Relaxed structures from a DFT study of CO adsorbed on bare Si(100), with buckled dimers (p(2×2))

They can include metastable forms and reference structures, such as a clean host or a free molecule. Learned potentials proposed many of the starting structures, and made any amorphous part.

A slab (CH16OSi56), relaxed in r2SCAN+rVV10 with the first 32 atoms held:
74
Lattice="10.8715 0 0 0 10.8715 0 0 0 26" pbc="T T F"
H 0.814 0.797 5.007
H 6.227 0.815 5
H 1.92 1.904 5.007
H 7.338 1.927 5
H 3.515 3.532 5.007
H 8.969 3.509 5
H 4.622 4.638 5.007
H 10.08 4.62 5
H 6.25 6.233 5.007
H 0.791 6.251 5
H 7.356 7.339 5.007
H 1.903 7.362 5
H 3.533 8.945 5
H 8.951 8.968 5.007
H 4.644 10.056 5
H 10.057 10.074 5.007
Si 0 0 5.929
Si 5.436 0 5.929
Si 2.718 2.718 5.929
Si 8.154 2.718 5.929
Si 0 5.436 5.929
Si 5.436 5.436 5.929
Si 2.718 8.154 5.929
Si 8.154 8.154 5.929
Si 4.077 1.359 7.287
Si 9.513 1.359 7.287
Si 1.359 4.077 7.287
Si 6.795 4.077 7.287
Si 4.077 6.795 7.287
Si 9.513 6.795 7.287
Si 1.359 9.513 7.287
Si 6.795 9.513 7.287
Si 8.141 0.011 8.645
Si 5.48 2.673 8.645
Si 10.823 2.767 8.639
Si 2.707 5.449 8.645
Si 8.164 5.426 8.645
Si 0.045 8.11 8.645
Si 5.392 8.197 8.642
Si 2.73 10.86 8.642
Si 1.337 1.382 9.892
Si 4.099 4.061 9.904
Si 6.774 6.816 9.904
Si 9.529 9.491 9.904
Si 6.816 1.34 10.102
Si 9.492 4.098 10.101
Si 1.379 6.774 10.102
Si 4.059 9.531 10.097
Si 10.867 0.005 11.213
Si 2.713 2.724 11.213
Si 5.44 5.436 11.234
Si 8.154 8.15 11.233
Si 8.162 2.713 11.509
Si 0.006 5.428 11.509
Si 2.725 8.153 11.508
Si 5.437 10.865 11.508
Si 4.068 1.53 12.714
Si 1.189 9.522 12.714
Si 9.682 1.36 12.763
Si 1.358 3.909 12.763
Si 6.65 4.07 12.764
Si 4.23 6.793 12.767
Si 9.519 6.94 12.764
Si 6.797 9.36 12.767
Si 3.416 4.727 13.478
Si 7.46 6.13 13.504
Si 8.863 10.174 13.477
Si 2.071 0.647 13.678
Si 4.981 3.153 14.194
Si 5.888 7.702 14.217
Si 10.437 8.609 14.194
Si 0.409 2.309 14.29
C 2.721 10.87 15.288
O 3.157 10.437 16.244
